Relaxed structures from a DFT study of these cases:
- tricarbonyl(trimethylenemethane)ruthenium adsorbed on a full inhibitor layer of trimethoxy(propyl)silane (bound by Si(nPr)(OMe)3 + H* → SiC5H13O2* + CH4O; 1.6 per nm²) on amorphous Ta2O5 with 4.7 OH per nm²
- the reaction O-H* + Ru(tmm)(CO)3 → O-Ru(CO)3(tmm·H)* (Ru(tmm)(CO)3 = tricarbonyl(trimethylenemethane)ruthenium) at a full inhibitor layer of trimethoxy(propyl)silane (bound by Si(nPr)(OMe)3 + H* → SiC5H13O2* + CH4O; 1.6 per nm²) on amorphous Ta2O5 with 4.7 OH per nm²
- the reaction Ru(tmm)(CO)3 → Ru(tmm)(CO)2* + CO (Ru(tmm)(CO)3 = tricarbonyl(trimethylenemethane)ruthenium) at a full inhibitor layer of trimethoxy(propyl)silane (bound by Si(nPr)(OMe)3 + H* → SiC5H13O2* + CH4O; 1.6 per nm²) on amorphous Ta2O5 with 4.7 OH per nm²
- the reaction [C5H13O2Si]* + Ru(tmm)(CO)3 → [C5H13O2Si]Ru(tmm)(CO)2* + CO (Ru(tmm)(CO)3 = tricarbonyl(trimethylenemethane)ruthenium) at a full inhibitor layer of trimethoxy(propyl)silane (bound by Si(nPr)(OMe)3 + H* → SiC5H13O2* + CH4O; 1.6 per nm²) on amorphous Ta2O5 with 4.7 OH per nm²
- tricarbonyl(trimethylenemethane)ruthenium adsorbed on a full inhibitor layer of trimethoxy(propyl)silane (bound by Si(nPr)(OMe)3 + H* → SiC5H13O2* + CH4O; 1.6 per nm²), less one molecule per cell, on amorphous Ta2O5 with 4.7 OH per nm²
- the reaction O-H* + Ru(tmm)(CO)3 → O-Ru(CO)3(tmm·H)* (Ru(tmm)(CO)3 = tricarbonyl(trimethylenemethane)ruthenium) at a full inhibitor layer of trimethoxy(propyl)silane (bound by Si(nPr)(OMe)3 + H* → SiC5H13O2* + CH4O; 1.6 per nm²), less one molecule per cell, on amorphous Ta2O5 with 4.7 OH per nm²
- the reaction Ru(tmm)(CO)3 → Ru(tmm)(CO)2* + CO (Ru(tmm)(CO)3 = tricarbonyl(trimethylenemethane)ruthenium) at a full inhibitor layer of trimethoxy(propyl)silane (bound by Si(nPr)(OMe)3 + H* → SiC5H13O2* + CH4O; 1.6 per nm²), less one molecule per cell, on amorphous Ta2O5 with 4.7 OH per nm²
- the reaction [C5H13O2Si]* + Ru(tmm)(CO)3 → [C5H13O2Si]Ru(tmm)(CO)2* + CO (Ru(tmm)(CO)3 = tricarbonyl(trimethylenemethane)ruthenium) at a full inhibitor layer of trimethoxy(propyl)silane (bound by Si(nPr)(OMe)3 + H* → SiC5H13O2* + CH4O; 1.6 per nm²), less one molecule per cell, on amorphous Ta2O5 with 4.7 OH per nm²

They can include metastable forms and reference structures, such as a clean host or a free molecule. Learned potentials proposed many of the starting structures, and made any amorphous part.

A slab (C5H24O68SiTa24), relaxed in r2SCAN+rVV10 with the first 49 atoms held:
122
Lattice="11.1278 0 0 -0.443 11.4116 0 0 0 27.5" pbc="T T F"
H 3.724 9.519 6
H 2.882 7.387 6.176
O 2.842 9.295 6.318
O 2.924 6.495 6.567
H 0.595 9.244 6.573
H 1.854 0.684 7.546
O 0.745 9.534 7.479
H 6.773 5.905 7.679
O 9.882 7.999 7.74
O 7.698 6.181 7.752
O 4.599 10.291 7.785
O 2.536 0.328 8.125
O 4.84 5.154 8.054
Ta 2.679 9.712 8.248
Ta 3.183 6.081 8.387
O 7.596 0.341 8.471
O 9.711 10.951 8.577
H 5.228 4.593 8.747
O 1.61 5.16 8.701
O 10.525 2.332 8.774
O 10.202 5.142 8.752
Ta 9.133 6.652 8.841
O 3.209 7.957 8.753
Ta 5.841 0.005 9.033
O 1.934 2.64 8.963
Ta 10.502 9.309 9.037
O 4.866 1.625 9.154
Ta 9.224 1.087 9.33
Ta 0.371 3.85 9.551
O 7.918 2.576 9.663
O 1.227 9.525 9.707
Ta 3.028 1.444 9.814
O 8.508 8.423 9.819
O 3.427 10.754 9.916
O -0.254 7.551 10.129
O 3.652 5.793 10.381
O 8.093 5.995 10.474
O 5.946 4.169 10.618
O 5.814 10.594 10.649
Ta 7.89 4.029 10.814
O 9.86 3.814 10.904
O 9.649 0.663 11.041
O 5.704 8.032 10.97
O 10.435 9.963 11.014
O 1.763 1.004 11.234
O 3.557 2.826 11.165
O 1.224 3.877 11.188
Ta 7.494 7.897 11.373
O 2.809 8.551 11.393
Ta 0.805 8.426 11.55
Ta 4.327 4.609 11.557
Ta 4.375 9.517 11.612
Ta -0.212 11.403 12.217
O 1.243 6.773 12.436
O -0.047 2.024 12.548
O 7.699 9.407 12.469
O 3.766 11.198 12.521
O 8.006 3.514 12.585
Ta 1.948 2.71 12.708
O 10.202 8.091 12.697
O 0.992 9.981 12.721
O 5.384 5.461 12.918
Ta 10.043 3.594 12.955
O 2.917 4.603 12.962
O 9.97 5.433 12.977
O 7.691 6.823 12.999
O 4.833 9.005 13.357
O 3.554 2.281 13.675
O 9.695 11.107 13.69
O 1.611 0.867 13.761
O 0.773 3.919 13.809
Ta 1.734 5.826 14.037
Ta 3.455 0.363 14.088
Ta 9.646 7.016 14.073
Ta 8.194 10.154 14.168
O 6.677 11.294 14.232
O 3.051 7.139 14.332
Ta 6.497 5.937 14.351
O 9.402 3.138 14.732
O 0.145 6.675 14.914
O 8.672 8.491 14.963
O 2.884 10.045 14.978
O 8.369 5.666 15.127
Ta 4.032 8.538 15.143
O 5.673 7.257 15.253
O 6.308 4.355 15.408
O 4.789 0.812 15.465
H 0.79 2.447 15.835
O 2.165 5.132 15.825
Ta 8.09 3.767 15.898
Ta 6.512 0.352 16.034
O 8.025 10.794 16.146
O 5.377 9.765 16.191
O 7.33 2.048 16.251
H 0.097 0.112 16.468
H 2.388 2.148 16.477
C 1.39 2.528 16.747
O 3.484 7.93 16.88
H 8.342 10.279 16.892
Si 1.634 4.321 17.122
H 3.212 7.029 17.089
H 5.499 9.441 17.092
H 1.23 11.184 17.183
H 4.476 4.716 17.274
C 0.683 0.189 17.388
H 0.675 6.967 17.424
O 8.82 4.162 17.56
H 9.79 4.394 17.667
O 0.194 4.947 17.666
C 0.781 1.643 17.838
O 6.433 0.083 17.96
H 10.91 2.016 18.092
C 0.143 6.313 18.117
H 10.223 6.611 18.146
H 4.24 3.223 18.206
C 4.071 4.306 18.204
H -0.228 10.972 18.151
O 2.684 4.603 18.347
H 6.866 0.702 18.552
H 1.374 1.712 18.755
H 4.599 4.745 19.051
H 0.578 6.389 19.114

A slab (C12H30O71RuSiTa24), relaxed in r2SCAN+rVV10 with the first 49 atoms held:
139
Lattice="11.1278 0 0 -0.443 11.4116 0 0 0 30" pbc="T T F"
H 3.724 9.519 6
H 2.882 7.387 6.176
O 2.842 9.295 6.318
O 2.924 6.495 6.567
H 0.595 9.244 6.573
H 1.854 0.684 7.546
O 0.745 9.534 7.479
H 6.773 5.905 7.679
O 9.882 7.999 7.74
O 7.698 6.181 7.752
O 4.599 10.291 7.785
O 2.536 0.328 8.125
O 4.84 5.154 8.054
Ta 2.679 9.712 8.248
Ta 3.183 6.081 8.387
O 7.596 0.341 8.471
O 9.711 10.951 8.577
H 5.228 4.593 8.747
O 1.61 5.16 8.701
O 10.525 2.332 8.774
O 10.202 5.142 8.752
Ta 9.133 6.652 8.841
O 3.209 7.957 8.753
Ta 5.841 0.005 9.033
O 1.934 2.64 8.963
Ta 10.502 9.309 9.037
O 4.866 1.625 9.154
Ta 9.224 1.087 9.33
Ta 0.371 3.85 9.551
O 7.918 2.576 9.663
O 1.227 9.525 9.707
Ta 3.028 1.444 9.814
O 8.508 8.423 9.819
O 3.427 10.754 9.916
O -0.254 7.551 10.129
O 3.652 5.793 10.381
O 8.093 5.995 10.474
O 5.946 4.169 10.618
O 5.814 10.594 10.649
Ta 7.89 4.029 10.814
O 9.86 3.814 10.904
O 9.649 0.663 11.041
O 5.704 8.032 10.97
O 10.435 9.963 11.014
O 1.763 1.004 11.234
O 3.557 2.826 11.165
O 1.224 3.877 11.188
Ta 7.494 7.897 11.373
O 2.809 8.551 11.393
Ta 4.327 4.61 11.558
Ta 0.805 8.423 11.55
Ta 4.374 9.517 11.611
Ta -0.211 11.404 12.214
O 1.243 6.773 12.44
O -0.052 2.025 12.543
O 7.699 9.408 12.467
O 3.757 11.193 12.52
O 8.003 3.51 12.584
Ta 1.944 2.711 12.708
O 10.201 8.087 12.692
O 0.993 9.981 12.721
O 5.381 5.464 12.924
Ta 10.039 3.589 12.958
O 2.917 4.6 12.965
O 9.967 5.43 12.972
O 7.687 6.822 12.998
O 4.832 9.005 13.358
O 3.547 2.274 13.672
O 9.698 11.106 13.69
O 1.597 0.866 13.757
O 0.769 3.921 13.808
Ta 1.741 5.827 14.043
Ta 3.437 0.354 14.084
Ta 9.651 7.007 14.066
Ta 8.202 10.151 14.167
O 6.655 11.29 14.192
O 3.068 7.134 14.318
Ta 6.495 5.944 14.358
O 9.39 3.127 14.73
O 0.147 6.677 14.913
O 8.669 8.487 14.941
O 2.882 10.039 14.975
O 8.367 5.66 15.124
Ta 4.037 8.538 15.145
O 5.688 7.274 15.27
O 4.782 0.806 15.45
O 6.3 4.367 15.416
H 0.839 2.452 15.816
O 2.156 5.144 15.836
Ta 8.082 3.762 15.899
Ta 6.515 0.337 15.971
O 8.001 10.791 16.119
O 7.293 2.047 16.243
O 5.356 9.78 16.222
H 0.05 0.15 16.385
H 2.448 2.152 16.43
C 1.449 2.511 16.724
O 3.433 7.902 16.852
H 8.213 10.277 16.923
H 3.093 7.016 17.025
H 1.222 11.156 16.965
Si 1.665 4.299 17.134
H 7.805 8.28 17.148
H 5.487 9.461 17.133
C 0.699 0.164 17.265
H 4.501 4.993 17.303
H 0.383 6.944 17.464
O 8.828 4.14 17.552
H 9.804 4.344 17.672
O 0.22 4.879 17.713
C 0.859 1.586 17.792
O 6.546 0.081 17.964
H 4.379 3.368 18.004
H -0.172 10.912 18.02
H 11.011 1.966 18.112
H 5.559 7.8 18.089
C 4.132 4.424 18.162
C 0.149 6.216 18.244
C 8.162 8.49 18.152
O 2.73 4.601 18.339
H 9.241 8.525 18.26
H 6.731 0.908 18.42
H 10.257 6.376 18.592
H 1.489 1.588 18.686
C 3.065 10.133 18.855
H 4.633 4.774 19.064
H 0.842 6.324 19.079
C 5.969 8.025 19.069
C 7.384 7.989 19.245
Ru 7.026 10.014 19.415
O 2.447 9.473 19.529
C 8.451 11.173 19.831
H 5.331 7.745 19.899
O 9.807 0.375 20.167
C 7.848 8.371 20.547
H 8.916 8.446 20.716
C 5.88 10.589 20.797
H 7.259 8.091 21.412
O 5.202 10.847 21.687

A slab (C11H30O70RuSiTa24), relaxed in r2SCAN+rVV10 with the first 49 atoms held:
137
Lattice="11.1278 0 0 -0.443 11.4116 0 0 0 30" pbc="T T F"
H 3.724 9.519 6
H 2.882 7.387 6.176
O 2.842 9.295 6.318
O 2.924 6.495 6.567
H 0.595 9.244 6.573
H 1.854 0.684 7.546
O 0.745 9.534 7.479
H 6.773 5.905 7.679
O 9.882 7.999 7.74
O 7.698 6.181 7.752
O 4.599 10.291 7.785
O 2.536 0.328 8.125
O 4.84 5.154 8.054
Ta 2.679 9.712 8.248
Ta 3.183 6.081 8.387
O 7.596 0.341 8.471
O 9.711 10.951 8.577
H 5.228 4.593 8.747
O 1.61 5.16 8.701
O 10.525 2.332 8.774
O 10.202 5.142 8.752
Ta 9.133 6.652 8.841
O 3.209 7.957 8.753
Ta 5.841 0.005 9.033
O 1.934 2.64 8.963
Ta 10.502 9.309 9.037
O 4.866 1.625 9.154
Ta 9.224 1.087 9.33
Ta 0.371 3.85 9.551
O 7.918 2.576 9.663
O 1.227 9.525 9.707
Ta 3.028 1.444 9.814
O 8.508 8.423 9.819
O 3.427 10.754 9.916
O -0.254 7.551 10.129
O 3.652 5.793 10.381
O 8.093 5.995 10.474
O 5.946 4.169 10.618
O 5.814 10.594 10.649
Ta 7.89 4.029 10.814
O 9.86 3.814 10.904
O 9.649 0.663 11.041
O 5.704 8.032 10.97
O 10.435 9.963 11.014
O 1.763 1.004 11.234
O 3.557 2.826 11.165
O 1.224 3.877 11.188
Ta 7.494 7.897 11.373
O 2.809 8.551 11.393
Ta 4.328 4.61 11.558
Ta 0.806 8.423 11.55
Ta 4.375 9.516 11.614
Ta -0.21 11.404 12.212
O 1.245 6.773 12.44
O -0.053 2.025 12.542
O 7.7 9.409 12.466
O 3.756 11.195 12.519
O 8.002 3.508 12.583
Ta 1.943 2.713 12.708
O 10.203 8.088 12.694
O 0.995 9.982 12.719
O 5.38 5.467 12.924
Ta 10.038 3.588 12.958
O 2.916 4.601 12.964
O 9.964 5.43 12.971
O 7.686 6.823 12.999
O 4.828 9.005 13.361
O 3.545 2.275 13.674
O 9.703 11.105 13.69
O 1.596 0.867 13.757
O 0.767 3.921 13.807
Ta 1.741 5.826 14.044
Ta 3.435 0.355 14.082
Ta 9.651 7.007 14.066
Ta 8.205 10.154 14.165
O 6.662 11.298 14.183
O 3.062 7.138 14.329
Ta 6.492 5.948 14.358
O 9.389 3.131 14.732
O 0.146 6.673 14.913
O 8.667 8.488 14.94
O 2.882 10.043 14.98
O 8.364 5.664 15.126
Ta 4.032 8.54 15.154
O 5.682 7.273 15.274
O 4.783 0.805 15.447
O 6.297 4.369 15.413
H 0.917 2.411 15.817
O 2.16 5.129 15.826
Ta 8.079 3.766 15.898
Ta 6.519 0.34 15.961
O 8.008 10.803 16.114
O 7.291 2.05 16.241
O 5.369 9.783 16.212
H 0.235 0.057 16.422
H 2.494 2.137 16.522
C 1.48 2.5 16.752
O 3.445 7.927 16.869
H 8.228 10.299 16.923
Si 1.666 4.298 17.13
H 3.127 7.045 17.093
H 5.547 9.434 17.104
H 7.991 8.33 17.165
H 1.346 11.162 17.201
H 4.494 5.001 17.31
C 0.783 0.149 17.365
H 0.519 6.922 17.461
O 8.816 4.138 17.556
H 9.795 4.328 17.673
O 0.207 4.868 17.683
C 0.836 1.605 17.816
O 6.539 0.084 17.957
H 10.949 1.959 18.026
H 5.73 7.766 18
H 4.371 3.401 18.066
H -0.148 10.929 18.11
C 4.119 4.461 18.185
C 0.116 6.214 18.188
C 8.291 8.561 18.184
O 2.714 4.636 18.342
H 10.188 6.433 18.347
H 9.361 8.643 18.343
H 6.745 0.909 18.409
H 1.382 1.683 18.761
C 6.08 8.003 19
H 4.609 4.842 19.08
H 0.656 6.295 19.132
C 7.487 8.019 19.24
Ru 7.044 10.026 19.409
H 5.415 7.692 19.797
C 8.417 11.23 19.872
O 9.75 0.455 20.228
C 7.881 8.407 20.562
H 8.937 8.52 20.777
C 5.838 10.549 20.762
H 7.266 8.099 21.399
O 5.135 10.776 21.64

A slab (C5H24O68SiTa24), relaxed in r2SCAN+rVV10 with the first 49 atoms held:
122
Lattice="11.1278 0 0 -0.443 11.4116 0 0 0 27.5" pbc="T T F"
H 3.724 9.519 6
H 2.882 7.387 6.176
O 2.842 9.295 6.318
O 2.924 6.495 6.567
H 0.595 9.244 6.573
H 1.854 0.684 7.546
O 0.745 9.534 7.479
H 6.773 5.905 7.679
O 9.882 7.999 7.74
O 7.698 6.181 7.752
O 4.599 10.291 7.785
O 2.536 0.328 8.125
O 4.84 5.154 8.054
Ta 2.679 9.712 8.248
Ta 3.183 6.081 8.387
O 7.596 0.341 8.471
O 9.711 10.951 8.577
H 5.228 4.593 8.747
O 1.61 5.16 8.701
O 10.525 2.332 8.774
O 10.202 5.142 8.752
Ta 9.133 6.652 8.841
O 3.209 7.957 8.753
Ta 5.841 0.005 9.033
O 1.934 2.64 8.963
Ta 10.502 9.309 9.037
O 4.866 1.625 9.154
Ta 9.224 1.087 9.33
Ta 0.371 3.85 9.551
O 7.918 2.576 9.663
O 1.227 9.525 9.707
Ta 3.028 1.444 9.814
O 8.508 8.423 9.819
O 3.427 10.754 9.916
O -0.254 7.551 10.129
O 3.652 5.793 10.381
O 8.093 5.995 10.474
O 5.946 4.169 10.618
O 5.814 10.594 10.649
Ta 7.89 4.029 10.814
O 9.86 3.814 10.904
O 9.649 0.663 11.041
O 5.704 8.032 10.97
O 10.435 9.963 11.014
O 1.763 1.004 11.234
O 3.557 2.826 11.165
O 1.224 3.877 11.188
Ta 7.494 7.897 11.373
O 2.809 8.551 11.393
Ta 0.806 8.426 11.549
Ta 4.326 4.609 11.557
Ta 4.376 9.509 11.61
Ta -0.205 11.403 12.214
O 1.239 6.778 12.444
O 7.696 9.416 12.465
O 3.775 11.197 12.524
O -0.044 2.022 12.556
O 8.005 3.511 12.583
Ta 1.95 2.711 12.713
O 10.185 8.095 12.686
O 0.993 9.978 12.725
O 5.379 5.462 12.922
Ta 10.041 3.596 12.957
O 2.915 4.603 12.965
O 9.965 5.435 12.988
O 7.678 6.828 13
O 4.811 8.97 13.342
O 3.572 2.29 13.682
O 9.717 11.106 13.696
O 1.634 0.872 13.762
O 0.773 3.916 13.807
Ta 1.73 5.826 14.043
Ta 3.487 0.381 14.09
Ta 9.639 7.03 14.073
Ta 8.198 10.172 14.153
O 6.739 11.357 14.239
O 3.07 7.107 14.345
Ta 6.491 5.937 14.356
O 9.398 3.172 14.738
O 0.143 6.708 14.904
O 8.654 8.501 14.965
O 2.922 10.061 15.003
O 8.36 5.689 15.13
Ta 4.028 8.537 15.154
O 5.671 7.242 15.29
O 4.857 0.798 15.447
O 6.315 4.35 15.404
O 2.081 5.114 15.842
Ta 8.101 3.8 15.924
H 0.737 0.103 16.144
Ta 6.565 0.385 16.069
H 0.335 2.626 16.081
O 5.49 9.708 16.06
O 8.032 10.792 16.166
O 7.379 2.071 16.301
H 2.671 1.747 16.389
H 6.144 9.115 16.448
O 3.439 7.948 16.882
H 8.439 10.359 16.921
C 0.86 2.729 17.037
C 1.275 0.231 17.088
H 4.269 4.63 17.133
H 3.167 7.053 17.111
C 1.906 1.618 17.166
Si 1.467 4.474 17.198
H 1.575 10.847 17.167
H 0.725 7.26 17.316
O 8.815 4.278 17.567
H 9.734 4.654 17.7
O 0.118 5.3 17.706
H 0.099 2.587 17.816
H 0.555 0.106 17.902
O 6.33 0.123 17.953
H 2.448 1.719 18.112
C 0.164 6.689 18.057
H 10.266 7.06 18.08
C 3.977 4.475 18.176
O 2.583 4.704 18.373
H 5.458 10.785 18.37
H 4.239 3.454 18.464
H 4.531 5.169 18.809
H 0.619 6.807 19.042

A slab (C12H30O71RuSiTa24), relaxed in r2SCAN+rVV10 with the first 49 atoms held:
139
Lattice="11.1278 0 0 -0.443 11.4116 0 0 0 30" pbc="T T F"
H 3.724 9.519 6
H 2.882 7.387 6.176
O 2.842 9.295 6.318
O 2.924 6.495 6.567
H 0.595 9.244 6.573
H 1.854 0.684 7.546
O 0.745 9.534 7.479
H 6.773 5.905 7.679
O 9.882 7.999 7.74
O 7.698 6.181 7.752
O 4.599 10.291 7.785
O 2.536 0.328 8.125
O 4.84 5.154 8.054
Ta 2.679 9.712 8.248
Ta 3.183 6.081 8.387
O 7.596 0.341 8.471
O 9.711 10.951 8.577
H 5.228 4.593 8.747
O 1.61 5.16 8.701
O 10.525 2.332 8.774
O 10.202 5.142 8.752
Ta 9.133 6.652 8.841
O 3.209 7.957 8.753
Ta 5.841 0.005 9.033
O 1.934 2.64 8.963
Ta 10.502 9.309 9.037
O 4.866 1.625 9.154
Ta 9.224 1.087 9.33
Ta 0.371 3.85 9.551
O 7.918 2.576 9.663
O 1.227 9.525 9.707
Ta 3.028 1.444 9.814
O 8.508 8.423 9.819
O 3.427 10.754 9.916
O -0.254 7.551 10.129
O 3.652 5.793 10.381
O 8.093 5.995 10.474
O 5.946 4.169 10.618
O 5.814 10.594 10.649
Ta 7.89 4.029 10.814
O 9.86 3.814 10.904
O 9.649 0.663 11.041
O 5.704 8.032 10.97
O 10.435 9.963 11.014
O 1.763 1.004 11.234
O 3.557 2.826 11.165
O 1.224 3.877 11.188
Ta 7.494 7.897 11.373
O 2.809 8.551 11.393
Ta 4.327 4.61 11.558
Ta 0.804 8.427 11.554
Ta 4.374 9.512 11.609
Ta -0.213 11.404 12.221
O 1.261 6.782 12.466
O 7.699 9.402 12.477
O 3.779 11.195 12.531
O -0.043 2.021 12.553
O 8.009 3.525 12.586
Ta 1.954 2.704 12.708
O 10.213 8.096 12.704
O 0.995 9.982 12.721
Ta 10.052 3.606 12.945
O 5.39 5.457 12.918
O 2.922 4.605 12.968
O 9.984 5.444 12.98
O 7.7 6.822 12.996
O 4.807 8.967 13.348
O 3.563 2.291 13.695
O 9.699 11.108 13.694
O 1.631 0.867 13.754
O 0.778 3.915 13.794
Ta 3.485 0.375 14.099
Ta 1.731 5.818 14.054
Ta 9.65 7.027 14.084
Ta 8.186 10.165 14.173
O 6.715 11.322 14.248
Ta 6.514 5.928 14.345
O 3.056 7.091 14.425
O 9.422 3.178 14.725
O 0.147 6.68 14.933
O 8.67 8.493 14.973
O 2.914 10.053 14.994
O 8.381 5.687 15.134
Ta 4.053 8.547 15.159
O 5.686 7.237 15.259
O 4.861 0.804 15.444
O 6.34 4.35 15.409
H 0.458 2.406 15.725
O 2.078 5.011 15.844
Ta 8.126 3.782 15.917
H 0.091 11.227 15.95
Ta 6.552 0.364 16.098
O 5.448 9.725 16.115
O 7.409 2.056 16.229
O 8.014 10.769 16.191
H 2.593 1.284 16.368
H 4.178 4.289 16.583
C 0.82 2.46 16.754
H 5.88 9.213 16.82
O 3.524 7.946 16.917
H 8.361 10.252 16.923
C 0.542 11.345 16.938
C 1.727 1.26 17.046
Si 1.531 4.143 17.088
H 3.175 7.061 17.066
H 1.206 10.497 17.116
H 0.61 6.957 17.278
H -0.077 2.37 17.382
H 4.412 2.83 17.578
C 4.146 3.889 17.594
O 8.868 4.217 17.567
H 9.802 4.497 17.744
H -0.261 11.317 17.681
O 0.328 4.977 17.866
O 6.3 0.239 17.96
H 2.162 1.355 18.044
C 6.584 7.639 18.007
O 2.82 4.048 18.154
H 4.846 4.427 18.232
C 0.503 6.368 18.19
O 6.66 6.573 18.356
H 10.745 6.694 18.735
H 5.286 11.388 18.686
H 1.378 6.497 18.832
H 0.014 2.695 19.644
O 4.309 0.741 20.041
C 3.743 1.753 20.058
Ru 2.741 3.308 20.329
C 0.707 2.341 20.399
H 0.408 4.991 20.425
H 0.724 1.271 20.57
C 4.185 4.403 20.855
C 1.09 4.604 21.171
O 5.035 5.053 21.278
C 1.028 3.215 21.48
H 1.414 5.296 21.938
C 2.111 2.752 22.31
H 2.185 1.691 22.519
H 2.475 3.404 23.095

A slab (C11H30O70RuSiTa24), relaxed in r2SCAN+rVV10 with the first 49 atoms held:
137
Lattice="11.1278 0 0 -0.443 11.4116 0 0 0 30" pbc="T T F"
H 3.724 9.519 6
H 2.882 7.387 6.176
O 2.842 9.295 6.318
O 2.924 6.495 6.567
H 0.595 9.244 6.573
H 1.854 0.684 7.546
O 0.745 9.534 7.479
H 6.773 5.905 7.679
O 9.882 7.999 7.74
O 7.698 6.181 7.752
O 4.599 10.291 7.785
O 2.536 0.328 8.125
O 4.84 5.154 8.054
Ta 2.679 9.712 8.248
Ta 3.183 6.081 8.387
O 7.596 0.341 8.471
O 9.711 10.951 8.577
H 5.228 4.593 8.747
O 1.61 5.16 8.701
O 10.525 2.332 8.774
O 10.202 5.142 8.752
Ta 9.133 6.652 8.841
O 3.209 7.957 8.753
Ta 5.841 0.005 9.033
O 1.934 2.64 8.963
Ta 10.502 9.309 9.037
O 4.866 1.625 9.154
Ta 9.224 1.087 9.33
Ta 0.371 3.85 9.551
O 7.918 2.576 9.663
O 1.227 9.525 9.707
Ta 3.028 1.444 9.814
O 8.508 8.423 9.819
O 3.427 10.754 9.916
O -0.254 7.551 10.129
O 3.652 5.793 10.381
O 8.093 5.995 10.474
O 5.946 4.169 10.618
O 5.814 10.594 10.649
Ta 7.89 4.029 10.814
O 9.86 3.814 10.904
O 9.649 0.663 11.041
O 5.704 8.032 10.97
O 10.435 9.963 11.014
O 1.763 1.004 11.234
O 3.557 2.826 11.165
O 1.224 3.877 11.188
Ta 7.494 7.897 11.373
O 2.809 8.551 11.393
Ta 4.326 4.611 11.559
Ta 0.803 8.427 11.555
Ta 4.374 9.514 11.608
Ta -0.215 11.403 12.222
O 1.263 6.783 12.47
O 7.702 9.402 12.476
O 3.783 11.195 12.531
O -0.043 2.02 12.552
O 8.008 3.521 12.585
Ta 1.955 2.703 12.706
O 10.214 8.091 12.703
O 0.992 9.98 12.722
Ta 10.05 3.602 12.945
O 5.389 5.46 12.916
O 2.92 4.607 12.967
O 9.983 5.441 12.976
O 7.698 6.823 12.997
O 4.816 8.971 13.352
O 3.564 2.293 13.691
O 9.692 11.111 13.691
O 1.634 0.867 13.755
O 0.776 3.912 13.793
Ta 3.488 0.376 14.1
Ta 1.72 5.809 14.056
Ta 9.645 7.022 14.082
Ta 8.184 10.161 14.177
Ta 6.509 5.927 14.348
O 6.688 11.291 14.254
O 3.04 7.09 14.445
O 9.422 3.172 14.725
O 0.139 6.669 14.934
O 8.672 8.492 14.97
O 2.913 10.052 14.979
O 8.378 5.68 15.128
Ta 4.049 8.538 15.149
O 5.669 7.228 15.26
O 6.333 4.344 15.403
O 4.856 0.813 15.451
H 0.484 2.393 15.712
O 2.073 4.997 15.84
Ta 8.119 3.777 15.91
H 0.125 11.212 15.941
Ta 6.547 0.357 16.1
O 5.443 9.726 16.137
O 7.4 2.052 16.219
O 8.028 10.788 16.186
H 2.61 1.28 16.398
H 4.174 4.365 16.627
C 0.823 2.449 16.749
O 3.537 8.012 16.936
H 8.378 10.273 16.917
C 0.553 11.336 16.939
H 5.594 9.34 17.008
C 1.73 1.254 17.059
Si 1.519 4.138 17.087
H 1.217 10.491 17.133
H 3.24 7.124 17.158
H 0.643 6.947 17.288
H -0.088 2.355 17.355
H 4.436 2.904 17.609
C 4.137 3.954 17.633
O 8.847 4.209 17.567
H 9.782 4.492 17.739
H -0.267 11.306 17.663
O 0.305 4.968 17.851
O 6.304 0.212 17.962
H 2.145 1.351 18.066
O 2.797 4.064 18.168
C 0.483 6.356 18.19
H 4.808 4.508 18.29
H 5.735 0.165 18.737
H 10.703 6.693 18.689
H 1.326 6.468 18.876
H 0.014 2.602 19.596
O 4.407 0.835 20.051
C 3.778 1.81 20.076
Ru 2.701 3.311 20.341
C 0.703 2.267 20.365
H 0.309 4.903 20.4
H 0.756 1.197 20.527
C 4.085 4.456 20.92
C 0.983 4.536 21.162
O 4.896 5.127 21.384
C 0.969 3.143 21.458
H 1.265 5.233 21.941
C 2.051 2.714 22.306
H 2.161 1.655 22.509
H 2.374 3.373 23.103
